Relaxed point defects in SbCsAl2Te2 (P-4m2)

Each is one defect in a periodic cell, named by the atoms that it adds and removes. Nearby atoms may have rearranged, and its site needn't be the most stable one. Unless it was free, the lattice is the bulk crystal's, which may come from another functional.

Cs in place of one Te atom (Al16Cs9Sb8Te15, charge +1), loosely relaxed in r2SCAN+rVV10:
48
Lattice="-8.6165 -8.6165 0 8.6165 -8.6165 0 0 -8.6165 10.9621" pbc="T T T"
Sb -0.022 -12.895 0.009
Sb 4.323 -12.891 -0.001
Sb -4.294 -8.658 0.001
Sb -0.023 -0.035 0.008
Sb -4.303 -12.922 0.067
Sb -0.006 -8.63 0.064
Sb 4.312 -8.626 0.069
Sb -0.003 -4.3 0.062
Al -1.427 -15.081 0.705
Al -2.923 -6.466 0.692
Al -4.284 -10.756 1.605
Al -0.021 -10.793 1.604
Al 4.332 -10.793 1.605
Al -0.018 -6.465 1.616
Al 4.304 -6.466 1.632
Al -0.021 -2.138 1.602
Cs 2.151 -15.083 2.378
Te 2.138 -6.466 3.134
Te -2.2 -15.089 3.23
Te 2.159 -11.03 3.165
Te -2.151 -10.774 3.174
Te 6.466 -10.776 3.173
Te -6.458 -10.519 3.164
Te -2.141 -6.466 3.206
Cs -8.568 -12.91 5.501
Cs -4.357 -12.9 5.508
Cs 0.049 -8.639 5.501
Cs 4.26 -8.648 5.507
Cs -0.076 -17.24 5.614
Cs 4.413 -17.243 5.634
Cs -0.076 -12.923 5.615
Cs 4.414 -12.921 5.636
Te -2.124 -19.386 7.853
Te 2.168 -19.383 7.895
Te -6.456 -15.082 7.871
Te -2.18 -15.082 7.885
Te 2.165 -15.084 7.887
Te 6.507 -15.081 7.897
Te -2.125 -10.776 7.855
Te 2.164 -10.78 7.896
Al 2.145 -21.559 9.42
Al -2.165 -21.515 9.423
Al -2.147 -17.254 9.419
Al 6.449 -17.263 9.423
Al -6.472 -17.221 9.42
Al -2.146 -12.909 9.419
Al 2.151 -17.244 9.466
Al 2.153 -12.922 9.463

Cs in place of one Te atom (Al16Cs9Sb8Te15, charge -1), loosely relaxed in r2SCAN+rVV10:
48
Lattice="-8.6165 -8.6165 0 8.6165 -8.6165 0 0 -8.6165 10.9621" pbc="T T T"
Sb -4.306 -13.019 0.128
Sb -0.013 -8.577 0.11
Sb 4.315 -8.565 0.117
Sb -0.013 -4.391 0.119
Al 0.698 -15.089 1.285
Al -5.002 -6.471 1.282
Al 0.02 -10.875 1.447
Al 4.291 -10.869 1.446
Al -4.321 -10.712 1.45
Al 0.014 -2.09 1.451
Al -0.271 -6.488 1.832
Al 4.575 -6.488 1.861
Te -1.474 -15.101 2.931
Te -2.814 -6.485 2.925
Te -2.147 -10.801 3.003
Te 6.458 -10.793 3.005
Te 2.157 -11.151 3.081
Te -6.459 -10.458 3.086
Te 2.133 -6.493 3.07
Cs 2.158 -15.157 4.348
Cs -4.306 -12.999 5.312
Cs 0.013 -8.608 5.328
Cs 4.301 -8.601 5.318
Cs 0.002 -4.374 5.324
Cs -0.275 -17.456 5.637
Cs -0.233 -12.773 5.627
Cs 4.565 -12.766 5.622
Cs -4.009 -8.846 5.626
Te 2.162 -19.273 7.749
Te -6.461 -15.098 7.698
Te -2.163 -15.105 7.848
Te 2.162 -10.922 7.759
Te -2.16 -19.413 7.924
Te 2.138 -15.095 7.919
Te 6.44 -15.102 7.854
Te -2.135 -10.801 7.925
Al 2.149 -21.474 9.189
Al -6.466 -17.336 9.197
Al -2.117 -17.234 9.45
Al -2.11 -12.976 9.45
Al -2.213 -21.589 9.459
Al 2.153 -17.22 9.511
Al 6.414 -17.234 9.455
Al 2.152 -12.976 9.518
Sb 0.056 -21.57 10.773
Sb -4.369 -17.241 10.788
Sb -4.368 -12.948 10.776
Sb 0.059 -8.621 10.783

Cs in place of one Te atom (Al16Cs9Sb8Te15, charge -3), loosely relaxed in r2SCAN+rVV10:
48
Lattice="-8.6165 -8.6165 0 8.6165 -8.6165 0 0 -8.6165 10.9621" pbc="T T T"
Sb -4.301 -13.01 0.133
Sb 4.316 -8.577 0.137
Sb -0.012 -8.567 0.172
Sb -0.011 -4.41 0.164
Al 0.733 -15.111 1.117
Al -5.076 -6.493 1.108
Al 0.024 -10.881 1.476
Al 4.305 -10.879 1.469
Al -4.316 -10.713 1.472
Al 0.029 -2.099 1.471
Al -0.308 -6.485 1.945
Al 4.618 -6.484 1.863
Te -1.414 -15.106 2.853
Te -2.987 -6.49 2.853
Te -2.155 -10.8 3.045
Te 6.469 -10.792 3.042
Te 2.165 -11.151 3.106
Te -6.453 -10.431 3.107
Te 2.207 -6.48 3.092
Cs 2.142 -15.084 4.277
Cs 0.057 -8.618 5.395
Cs 4.249 -8.614 5.442
Cs 0.063 -4.355 5.396
Cs -4.374 -12.972 5.451
Cs -0.285 -17.377 5.639
Cs -0.294 -12.833 5.641
Cs 4.626 -12.825 5.626
Cs -4.004 -8.759 5.634
Te 2.132 -19.1 7.728
Te 2.14 -11.113 7.716
Te -6.46 -15.107 7.781
Te -2.128 -19.404 7.907
Te -2.152 -15.106 7.914
Te 2.164 -15.105 7.92
Te 6.477 -15.1 7.903
Te -2.133 -10.799 7.906
Al 2.144 -21.376 9.045
Al -6.469 -17.456 9.039
Al -2.203 -21.555 9.455
Al -2.1 -17.266 9.471
Al 6.411 -17.264 9.454
Al 2.136 -17.19 9.526
Al 2.138 -13.019 9.52
Al -2.104 -12.941 9.469
Sb 0.096 -21.504 10.733
Sb -4.41 -17.324 10.727
Sb -4.412 -12.889 10.73
Sb 0.097 -8.71 10.725

Cs in place of one Te atom (Al16Cs9Sb8Te15, charge -2, atomic moments summing to 0.3 μB), loosely relaxed in r2SCAN+rVV10:
48
Lattice="-8.6165 -8.6165 0 8.6165 -8.6165 0 0 -8.6165 10.9621" pbc="T T T"
Sb -4.306 -13.022 0.133
Sb 4.312 -8.568 0.137
Sb -0.008 -8.561 0.156
Sb -0.008 -4.414 0.153
Al 0.714 -15.109 1.173
Al -5.053 -6.492 1.177
Al 0.019 -10.88 1.457
Al 4.296 -10.88 1.458
Al -4.323 -10.712 1.457
Al 0.019 -2.097 1.455
Al -0.289 -6.485 1.924
Al 4.616 -6.485 1.865
Te -1.424 -15.107 2.887
Te -2.932 -6.489 2.873
Te -2.155 -10.804 3.027
Te 6.465 -10.787 3.029
Te 2.158 -11.153 3.093
Te -6.461 -10.435 3.093
Te 2.203 -6.478 3.09
Cs 2.139 -15.091 4.299
Cs -4.356 -12.968 5.416
Cs 0.055 -8.612 5.375
Cs 4.266 -8.621 5.413
Cs 0.06 -4.36 5.377
Cs -0.276 -17.398 5.625
Cs -0.284 -12.81 5.625
Cs 4.614 -12.795 5.622
Cs -4.01 -8.793 5.623
Te 2.152 -19.129 7.748
Te -6.461 -15.103 7.747
Te 2.154 -11.081 7.74
Te -2.139 -19.404 7.925
Te -2.153 -15.103 7.896
Te 2.153 -15.107 7.908
Te 6.464 -15.105 7.879
Te -2.143 -10.8 7.925
Al 2.145 -21.397 9.058
Al -6.47 -17.428 9.052
Al -2.201 -21.576 9.474
Al -2.113 -17.243 9.492
Al 2.142 -17.18 9.521
Al 6.414 -17.247 9.476
Al -2.116 -12.962 9.491
Al 2.142 -13.029 9.515
Sb 0.098 -21.531 10.733
Sb -4.419 -17.295 10.736
Sb -4.42 -12.916 10.741
Sb 0.1 -8.682 10.728

Cs in place of one Sb atom (Al16Cs9Sb7Te16, charge +2), relaxed in r2SCAN+rVV10:
48
Lattice="-8.6165 -8.6165 0 8.6165 -8.6165 0 0 -8.6165 10.9621" pbc="T T T"
Sb -4.333 -8.619 0.236
Sb 4.202 -8.615 0.236
Al -0.001 -10.793 1.497
Al 0.007 -6.453 1.504
Al -4.285 -10.857 1.609
Al 4.268 -10.852 1.609
Al -4.279 -6.38 1.611
Al 4.277 -6.382 1.615
Al 0.015 -14.02 2.085
Al 0.014 -3.181 2.083
Te -2.091 -15.178 3.059
Te 2.115 -15.149 3.089
Te -2.105 -10.851 3.109
Te 2.097 -10.863 3.126
Te -6.504 -10.685 3.096
Te 6.521 -10.659 3.053
Te -2.098 -6.368 3.115
Te 2.105 -6.354 3.132
Cs -4.284 -8.608 5.271
Cs 4.364 -8.613 5.307
Cs -4.265 -12.926 5.49
Cs 4.35 -12.924 5.485
Cs 0.017 -8.614 5.472
Cs 0.017 -17.225 5.551
Cs 0.004 -21.541 5.684
Cs -0.003 -12.929 5.674
Te -2.213 -19.362 7.866
Te 2.314 -19.313 7.877
Te 6.525 -15.151 7.905
Te -6.493 -15.105 7.869
Te -2.221 -15.114 7.872
Te 2.297 -15.141 7.879
Te -2.063 -10.724 7.9
Te 2.125 -10.745 7.86
Al 5.182 -17.257 8.788
Al -5.275 -17.231 8.788
Al -2.232 -21.552 9.343
Al 2.236 -21.525 9.339
Al 2.234 -12.932 9.342
Al -2.223 -12.927 9.351
Al -2.268 -17.24 9.464
Al 2.122 -17.228 9.504
Sb 0.007 -21.483 10.754
Sb 0.013 -12.989 10.771
Cs 8.522 -17.222 10.851
Sb -0.071 -17.236 10.954
Sb -4.306 -12.926 10.959
Sb 4.311 -12.93 10.959

Cs in place of one Sb atom (Al16Cs9Sb7Te16, charge +4), relaxed in r2SCAN+rVV10:
48
Lattice="-8.6165 -8.6165 0 8.6165 -8.6165 0 0 -8.6165 10.9621" pbc="T T T"
Sb 4.308 -12.921 -0.001
Sb -0.009 -8.617 0.01
Sb 4.307 -4.309 0
Sb -4.182 -8.613 0.213
Sb 4.168 -8.615 0.206
Al 0.004 -10.748 1.521
Al 0.005 -6.483 1.52
Al -4.266 -10.863 1.595
Al 4.28 -10.858 1.595
Al -4.268 -6.365 1.596
Al 4.279 -6.372 1.596
Al 0.001 -14.21 1.936
Al 0.003 -3.022 1.942
Te 2.101 -15.159 3.049
Te -2.091 -15.173 3.055
Te -2.105 -10.888 3.117
Te 2.119 -10.876 3.112
Te -6.513 -10.691 3.054
Te 6.523 -10.682 3.061
Te 2.118 -6.355 3.114
Te -2.105 -6.347 3.115
Cs -4.249 -8.617 5.274
Cs 4.265 -8.616 5.295
Cs 0.007 -8.616 5.374
Cs -4.303 -12.928 5.491
Cs 4.316 -12.928 5.492
Cs 0.013 -17.235 5.583
Cs 0.011 -21.487 5.672
Cs 0.01 -12.976 5.674
Te -2.257 -19.342 7.852
Te 2.265 -19.336 7.857
Te -6.55 -15.138 7.911
Te -2.258 -15.122 7.853
Te 2.268 -15.127 7.859
Te 6.551 -15.14 7.905
Te -2.059 -10.706 7.904
Te 2.061 -10.708 7.911
Al -5.565 -17.232 9.014
Al 5.522 -17.233 8.986
Al -2.252 -21.511 9.364
Al 2.245 -21.506 9.369
Al -2.136 -17.232 9.45
Al -2.252 -12.951 9.364
Al 2.243 -12.956 9.37
Al 2.112 -17.231 9.455
Sb -0.002 -21.409 10.757
Sb -0.004 -13.05 10.76
Cs -0.028 -8.619 10.905

Cs in place of one Sb atom (Al16Cs9Sb7Te16, charge -2), relaxed in r2SCAN+rVV10:
48
Lattice="-8.6165 -8.6165 0 8.6165 -8.6165 0 0 -8.6165 10.9621" pbc="T T T"
Sb -0.175 -13.058 0.08
Sb -0.178 -4.161 0.09
Al 1.669 -15.126 0.41
Al 1.697 -2.111 0.402
Al -0.029 -10.8 1.512
Al -0.031 -6.429 1.507
Al 4.269 -10.774 1.633
Al -4.162 -10.664 1.557
Al -4.17 -6.559 1.557
Al 4.267 -6.453 1.636
Cs -0.651 -17.251 1.764
Te 2.252 -15.082 3.064
Te -6.35 -10.767 3.067
Te -2.102 -10.756 3.136
Te 2.047 -10.76 3.08
Te -2.104 -6.478 3.134
Te 2.043 -6.477 3.081
Te -2.53 -14.879 3.427
Te 6.077 -10.973 3.434
Cs -0.049 -12.994 5.412
Cs 8.568 -12.853 5.412
Cs -0.153 -17.235 5.524
Cs -4.296 -8.615 5.454
Cs -0.034 -8.617 5.518
Cs -4.538 -12.921 5.632
Cs 4.068 -12.94 5.642
Cs 4.085 -8.612 5.634
Te 6.338 -15.046 7.798
Te -2.27 -10.802 7.794
Te -2.209 -19.394 7.868
Te 2.094 -19.311 7.873
Te 2.103 -15.155 7.875
Te -6.667 -15.073 7.875
Te -2.214 -15.069 7.874
Te 1.939 -10.775 7.877
Al 1.903 -21.498 9.349
Al 6.987 -17.232 9.308
Al -2.281 -21.559 9.396
Al -2.147 -17.233 9.439
Al 1.894 -12.967 9.351
Al -2.276 -12.901 9.398
Al 2.307 -17.235 9.508
Al -7.343 -17.232 9.76
Sb -4.396 -17.227 10.827
Sb 0.046 -17.234 10.939
Sb 4.589 -17.228 10.944
Sb 4.133 -21.573 10.959
Sb 4.128 -12.886 10.959

Cs in place of one Sb atom (Al16Cs9Sb7Te16, charge -4), relaxed in r2SCAN+rVV10:
48
Lattice="-8.6165 -8.6165 0 8.6165 -8.6165 0 0 -8.6165 10.9621" pbc="T T T"
Sb 4.232 -12.921 0.013
Sb 0.008 -8.617 0.033
Sb 4.231 -4.312 0.013
Al -6.55 -10.382 0.075
Sb -4.231 -8.618 0.073
Al -6.541 -6.855 0.061
Sb -0.156 -13.205 0.189
Sb -0.159 -4.026 0.192
Al -0.088 -10.873 1.477
Al -0.094 -6.36 1.477
Al 4.288 -10.766 1.634
Al 4.285 -6.462 1.64
Cs -0.622 -17.226 1.652
Al -4.172 -10.797 1.658
Al -4.174 -6.436 1.657
Te 2.032 -10.757 3.043
Te 2.024 -6.475 3.043
Te 2.24 -15.119 3.056
Te -6.379 -10.725 3.054
Te -2.076 -10.8 3.225
Te -2.076 -6.437 3.228
Te -2.566 -14.954 3.498
Te 6.052 -10.885 3.491
Cs -0.026 -21.39 5.404
Cs 4.267 -17.232 5.436
Cs -0.025 -13.078 5.4
Cs -0.095 -17.233 5.509
Cs -0.028 -8.618 5.504
Cs -4.62 -12.906 5.592
Cs 4.005 -12.943 5.587
Cs 4.018 -8.623 5.673
Te 6.289 -14.983 7.72
Te -2.316 -10.869 7.718
Te -2.264 -19.383 7.876
Te -6.702 -15.052 7.887
Te -2.262 -15.082 7.878
Te 1.906 -10.793 7.886
Te 2.053 -19.314 7.953
Te 2.059 -15.146 7.96
Al 6.757 -17.234 9.187
Al -2.171 -21.553 9.448
Al -2.132 -17.233 9.429
Al -2.17 -12.913 9.449
Al 1.932 -21.559 9.505
Al 2.243 -17.232 9.521
Al 1.929 -12.899 9.507
Al 0.847 -8.62 9.456
Sb 4.531 -17.229 10.956

Cs in place of one Sb atom (Al16Cs9Sb7Te16, charge +3, atomic moments summing to 0.3 μB), relaxed in r2SCAN+rVV10:
48
Lattice="-8.6165 -8.6165 0 8.6165 -8.6165 0 0 -8.6165 10.9621" pbc="T T T"
Sb 4.309 -12.919 0.001
Sb -0.02 -8.617 0.01
Sb -4.248 -8.617 0.232
Sb 4.2 -8.616 0.242
Al -0.001 -10.782 1.489
Al 0 -6.451 1.487
Al -4.283 -10.866 1.606
Al 4.288 -10.861 1.615
Al -4.282 -6.367 1.604
Al 4.286 -6.37 1.612
Al 0.003 -14.064 2.035
Al 0.003 -3.169 2.033
Te -2.087 -15.188 3.06
Te 2.098 -15.171 3.058
Te -2.099 -10.89 3.105
Te 2.099 -10.901 3.105
Te -6.518 -10.682 3.063
Te 6.53 -10.667 3.067
Te -2.099 -6.342 3.103
Te 2.1 -6.333 3.105
Cs -4.216 -8.616 5.231
Cs 4.266 -8.616 5.256
Cs 0.012 -8.613 5.374
Cs -4.296 -12.924 5.488
Cs 4.32 -12.927 5.49
Cs 0.017 -17.233 5.61
Cs -0.009 -21.47 5.707
Cs -0.009 -12.99 5.708
Te -2.263 -19.331 7.874
Te 2.295 -19.318 7.876
Te -6.543 -15.124 7.888
Te -2.269 -15.132 7.874
Te 2.301 -15.144 7.874
Te 6.555 -15.142 7.903
Te -2.057 -10.706 7.902
Te 2.07 -10.718 7.89
Al -5.403 -17.229 8.89
Al 5.347 -17.234 8.887
Al -2.245 -21.528 9.35
Al 2.249 -21.517 9.351
Al -2.247 -12.935 9.352
Al 2.25 -12.944 9.351
Al -2.185 -17.231 9.489
Al 2.141 -17.23 9.498
Sb 0.005 -21.453 10.738
Sb 0.004 -13.014 10.735
Cs -0.025 -8.619 10.891
Sb 4.311 -12.926 10.961

Cs in place of one Sb atom (Al16Cs9Sb7Te16, charge +1, atomic moments summing to 0.4 μB), relaxed in r2SCAN+rVV10:
48
Lattice="-8.6165 -8.6165 0 8.6165 -8.6165 0 0 -8.6165 10.9621" pbc="T T T"
Sb -0.098 -8.673 0.02
Sb -4.383 -8.61 0.194
Sb 4.215 -8.61 0.235
Al -0.02 -10.883 1.506
Al -0.015 -6.474 1.475
Al 4.296 -10.857 1.594
Al -4.292 -10.831 1.582
Al -4.306 -6.404 1.621
Al 4.304 -6.377 1.631
Al 0.024 -3.26 2.075
Al 0.024 -13.768 2.306
Te 6.542 -10.685 3.039
Te -2.109 -15.178 3.075
Te 2.14 -15.159 3.124
Te -2.137 -10.853 3.111
Te 2.123 -10.874 3.096
Te -6.516 -10.694 3.068
Te -2.099 -6.358 3.098
Te 2.085 -6.339 3.095
Cs -4.236 -8.631 5.245
Cs 4.319 -8.64 5.246
Cs 0.043 -8.627 5.421
Cs -4.294 -12.926 5.496
Cs 4.316 -12.933 5.506
Cs 0.015 -17.211 5.576
Cs -0.022 -21.509 5.676
Cs -0.002 -12.915 5.726
Te -6.509 -15.07 7.836
Te -2.233 -19.376 7.866
Te 2.301 -19.303 7.887
Te 2.323 -15.18 7.905
Te -2.25 -15.107 7.883
Te 6.541 -15.149 7.896
Te 2.109 -10.756 7.875
Te -2.085 -10.693 7.911
Al -5.14 -17.208 8.647
Al 5.156 -17.215 8.778
Al 2.214 -21.526 9.338
Al -2.243 -12.914 9.345
Al 2.254 -12.937 9.33
Al -2.201 -21.55 9.358
Al -2.288 -17.251 9.471
Al 2.101 -17.25 9.548
Sb 0.014 -13.018 10.732
Sb 0.015 -21.576 10.78
Cs 0.031 -25.739 10.894
Sb -4.316 -12.942 10.958
Sb 4.321 -12.932 10.957

Cs in place of one Sb atom (Al16Cs9Sb7Te16, charge -1, atomic moments summing to 0.5 μB), relaxed in r2SCAN+rVV10:
48
Lattice="-8.6165 -8.6165 0 8.6165 -8.6165 0 0 -8.6165 10.9621" pbc="T T T"
Sb -0.036 -8.614 0.036
Sb 4.472 -8.619 0.024
Sb -0.092 -13.242 0.114
Sb -4.238 -8.619 0.075
Sb -0.093 -3.981 0.116
Al -6.655 -10.262 0.19
Al -6.662 -6.934 0.215
Al -0.033 -10.904 1.506
Al -0.031 -6.322 1.505
Al -4.093 -10.78 1.644
Cs -0.777 -17.237 1.698
Al 4.287 -10.815 1.656
Al -4.103 -6.462 1.653
Al 4.288 -6.428 1.663
Te 2.216 -15.125 2.928
Te -6.395 -10.725 2.905
Te 2.051 -10.775 3.069
Te 2.048 -6.458 3.074
Te -2.047 -10.802 3.21
Te -2.046 -6.434 3.208
Te -2.521 -14.871 3.463
Te 6.095 -10.988 3.455
Cs -0.016 -21.439 5.446
Cs -4.359 -8.62 5.381
Cs -0.14 -17.235 5.511
Cs -0.015 -13.029 5.454
Cs -0.003 -8.621 5.485
Cs -4.614 -12.938 5.601
Cs 3.999 -12.91 5.607
Cs 4.098 -8.62 5.584
Te 6.281 -15.017 7.696
Te -2.319 -10.834 7.701
Te -2.239 -19.406 7.877
Te 2.077 -19.332 7.93
Te -2.254 -15.059 7.88
Te 2.081 -15.132 7.933
Te -6.639 -15.17 8.051
Te 1.986 -10.667 8.089
Al 6.578 -17.23 9.18
Al -2.169 -21.598 9.398
Al -2.157 -17.233 9.391
Al -2.168 -12.871 9.403
Al 1.969 -21.495 9.47
Al 2.199 -17.233 9.546
Al 1.972 -12.975 9.483
Al 0.611 -8.587 9.469
Sb 4.256 -21.567 10.954
Sb 4.263 -12.913 10.957

Cs in place of one Sb atom (Al16Cs9Sb7Te16, charge -3, atomic moments summing to 0.3 μB), relaxed in r2SCAN+rVV10:
48
Lattice="-8.6165 -8.6165 0 8.6165 -8.6165 0 0 -8.6165 10.9621" pbc="T T T"
Sb -0.006 -8.617 0.022
Sb -4.231 -8.615 0.085
Sb -0.157 -13.209 0.161
Al -6.593 -10.377 0.173
Al -6.592 -6.859 0.168
Sb -0.158 -4.021 0.163
Al -0.064 -10.88 1.479
Al -0.068 -6.352 1.477
Al 4.287 -10.79 1.632
Al 4.283 -6.44 1.638
Cs -0.671 -17.23 1.675
Al -4.113 -10.776 1.667
Al -4.117 -6.456 1.67
Te 2.253 -15.112 3.021
Te 2.042 -10.763 3.042
Te -6.362 -10.74 3.017
Te 2.034 -6.473 3.044
Te -2.047 -10.797 3.234
Te -2.048 -6.433 3.234
Te -2.553 -14.92 3.476
Te 6.066 -10.924 3.472
Cs -0.022 -21.403 5.422
Cs -0.021 -13.063 5.422
Cs -4.343 -8.616 5.428
Cs -0.117 -17.234 5.515
Cs -0.023 -8.618 5.503
Cs -4.613 -12.919 5.604
Cs 4.008 -12.93 5.6
Cs 4.036 -8.62 5.624
Te 6.281 -14.995 7.724
Te -2.329 -10.851 7.726
Te -2.265 -19.384 7.868
Te 2.062 -19.33 7.946
Te -6.698 -15.093 7.894
Te -2.267 -15.08 7.87
Te 2.066 -15.133 7.947
Te 1.91 -10.756 7.894
Al 6.733 -17.231 9.194
Al -2.189 -21.556 9.427
Al -2.149 -17.233 9.417
Al -2.188 -12.908 9.428
Al 1.918 -21.552 9.471
Al 2.237 -17.232 9.53
Al 1.916 -12.911 9.472
Al 0.822 -8.619 9.488
Sb 4.218 -21.568 10.96
Sb 4.528 -17.229 10.959
Sb 4.217 -12.898 10.961

Al in place of one Te atom (Al17Cs8Sb8Te15, charge +1), relaxed in r2SCAN+rVV10:
48
Lattice="-8.6165 -8.6165 0 8.6165 -8.6165 0 0 -8.6165 10.9621" pbc="T T T"
Sb 0.007 -8.625 0.016
Sb 4.286 -8.628 0.018
Sb 0.009 -4.314 0.008
Sb 4.28 -4.317 0.013
Sb -0.016 -12.994 0.062
Sb -4.312 -4.385 0.073
Al -4.2 -10.709 1.443
Al -0.114 -2.089 1.437
Al -0.003 -10.802 1.542
Al 4.306 -10.804 1.544
Al -0.153 -15.16 1.631
Al 0.035 -6.462 1.558
Al 4.274 -6.467 1.562
Al -4.153 -6.535 1.661
Al 2.154 -16.026 2.436
Te -6.467 -10.193 2.948
Te 2.152 -10.905 3.111
Te -2.158 -10.769 3.106
Te 6.466 -10.768 3.104
Te 2.153 -6.354 3.129
Te -2.259 -15.111 3.167
Te -2.033 -6.491 3.177
Cs 0.035 -21.483 5.494
Cs -0.018 -12.969 5.462
Cs 4.336 -12.958 5.466
Cs -4.342 -12.874 5.484
Cs 0.052 -8.647 5.506
Cs 4.255 -8.64 5.497
Cs -0.091 -17.239 5.601
Cs -4.214 -8.605 5.581
Te 2.149 -15.092 7.844
Te -2.168 -15.044 7.842
Te 6.453 -15.049 7.846
Te -2.161 -19.408 7.872
Te 2.153 -19.427 7.912
Te -6.465 -15.073 7.852
Te -2.16 -10.812 7.861
Te 2.153 -10.788 7.854
Al 6.375 -17.231 9.346
Al -6.473 -17.233 9.384
Al -2.094 -17.214 9.354
Al 2.146 -17.25 9.421
Al 2.144 -12.928 9.403
Al 2.144 -21.593 9.476
Al -2.155 -21.549 9.453
Al -2.181 -12.937 9.453
Sb 8.534 -17.197 10.845
Sb -4.252 -17.188 10.867

Al in place of one Te atom (Al17Cs8Sb8Te15, charge +3), relaxed in r2SCAN+rVV10:
48
Lattice="-8.6165 -8.6165 0 8.6165 -8.6165 0 0 -8.6165 10.9621" pbc="T T T"
Sb 0.012 -12.895 0.003
Sb 4.286 -4.362 0.016
Sb 0.005 -4.346 0.021
Sb 0.038 -8.616 0.106
Sb 4.262 -8.626 0.089
Al -0.25 -15.069 1.419
Al -4.015 -6.457 1.371
Al -4.176 -10.826 1.507
Al -0.136 -2.191 1.506
Al 0.008 -10.795 1.617
Al 4.301 -10.796 1.609
Al 4.275 -6.462 1.615
Al 0.035 -6.446 1.618
Al 2.145 -16.47 1.766
Te -6.46 -10.354 2.954
Te -2.162 -15.095 3.159
Te 2.16 -10.925 3.162
Te -2.152 -10.777 3.154
Te 6.456 -10.784 3.152
Te -2.153 -6.482 3.155
Te 2.155 -6.281 3.197
Cs -0.013 -12.941 5.527
Cs 0.044 -8.619 5.481
Cs 4.264 -8.613 5.487
Cs -0.015 -21.471 5.551
Cs -0.064 -17.235 5.584
Cs 4.361 -17.21 5.6
Cs -4.299 -12.852 5.551
Cs 4.33 -12.927 5.551
Te 2.141 -19.377 7.889
Te -2.207 -19.327 7.949
Te -6.466 -15.076 7.86
Te 2.147 -15.093 7.88
Te -2.189 -15.034 7.889
Te 6.486 -15.037 7.886
Te 2.141 -10.798 7.865
Te -2.104 -10.731 7.922
Al -6.489 -17.244 9.33
Al 2.136 -21.551 9.396
Al 2.141 -17.233 9.446
Al 6.303 -17.167 9.386
Al -2.002 -17.149 9.403
Al -2.146 -12.895 9.449
Al 2.141 -12.939 9.423
Al -2.175 -21.52 9.458
Sb -4.292 -17.299 10.886
Sb -0.055 -8.665 10.89
Sb 4.276 -21.511 10.951

Al in place of one Te atom (Al17Cs8Sb8Te15, charge -1), relaxed in r2SCAN+rVV10:
48
Lattice="-8.6165 -8.6165 0 8.6165 -8.6165 0 0 -8.6165 10.9621" pbc="T T T"
Sb -0.017 -13.012 0.015
Sb -4.318 -4.394 0.022
Sb 0.006 -4.295 0.024
Sb 4.278 -4.293 0.022
Al -0.016 -10.825 1.493
Al 4.314 -10.824 1.502
Al -4.274 -10.682 1.472
Al -0.023 -6.471 1.546
Al -0.04 -2.062 1.472
Al 4.326 -6.467 1.55
Al 0.144 -15.15 1.666
Al -4.458 -6.544 1.662
Te -6.463 -10.21 3.016
Te -2.188 -15.111 3.087
Te 2.146 -10.943 3.072
Te -2.154 -10.775 3.078
Te 6.462 -10.77 3.081
Te -2.124 -6.5 3.082
Te 2.153 -6.424 3.074
Al 2.15 -15.548 3.281
Cs 0.004 -13.051 5.441
Cs 4.306 -13.041 5.427
Cs -4.33 -12.884 5.408
Cs 0.015 -8.646 5.443
Cs 4.286 -8.644 5.441
Cs 0.028 -4.274 5.403
Cs -0.113 -17.222 5.627
Cs -4.188 -8.625 5.597
Te -2.161 -19.454 7.826
Te -6.459 -15.081 7.812
Te -2.18 -15.055 7.843
Te 6.469 -15.069 7.838
Te -2.138 -10.818 7.841
Te 2.148 -10.801 7.819
Te 2.153 -19.41 7.868
Te 2.157 -15.089 7.895
Al -2.137 -17.258 9.346
Al -2.166 -21.561 9.44
Al 2.141 -21.572 9.432
Al -6.471 -17.251 9.38
Al 2.15 -17.254 9.427
Al 6.429 -17.252 9.363
Al -2.175 -12.938 9.447
Al 2.139 -12.923 9.42
Sb -4.264 -17.185 10.864
Sb 8.565 -17.179 10.872
Sb -0.007 -17.25 10.951
Sb 4.304 -17.248 10.96

Al in place of one Te atom (Al17Cs8Sb8Te15, charge +2, atomic moments summing to 0.3 μB), relaxed in r2SCAN+rVV10:
48
Lattice="-8.6165 -8.6165 0 8.6165 -8.6165 0 0 -8.6165 10.9621" pbc="T T T"
Sb -0.007 -12.944 0.028
Sb 4.294 -12.949 0.032
Sb 4.281 -8.627 0.049
Sb 0.001 -4.331 0.014
Sb 4.288 -4.341 0.009
Sb 0.021 -8.621 0.056
Al -0.201 -15.109 1.524
Al -4.181 -10.766 1.464
Al -4.101 -6.49 1.53
Al -0.133 -2.141 1.468
Al 0.001 -10.797 1.576
Al 4.302 -10.797 1.575
Al 0.034 -6.458 1.586
Al 4.277 -6.465 1.584
Al 2.155 -16.244 2.111
Te -6.461 -10.282 2.944
Te 2.153 -10.911 3.135
Te -2.155 -10.777 3.129
Te 6.457 -10.775 3.131
Te -2.211 -15.107 3.165
Te -2.09 -6.487 3.168
Te 2.155 -6.318 3.159
Cs 0.013 -21.484 5.524
Cs -4.322 -12.865 5.516
Cs -0.02 -12.946 5.506
Cs 4.333 -12.935 5.517
Cs 0.053 -8.634 5.496
Cs 4.254 -8.626 5.493
Cs -0.078 -17.234 5.596
Cs 4.379 -17.216 5.598
Te -2.177 -19.364 7.908
Te 2.148 -19.405 7.911
Te -6.464 -15.074 7.851
Te 2.145 -15.091 7.861
Te -2.179 -15.043 7.858
Te 6.469 -15.046 7.855
Te -2.138 -10.771 7.895
Te 2.149 -10.797 7.865
Al 2.142 -21.578 9.44
Al -2.165 -21.538 9.443
Al -6.477 -17.238 9.352
Al -2.058 -17.178 9.382
Al 2.146 -17.238 9.436
Al 6.353 -17.195 9.369
Al -2.165 -12.922 9.446
Al 2.14 -12.937 9.418
Sb -4.278 -17.239 10.877
Sb -0.056 -8.624 10.869
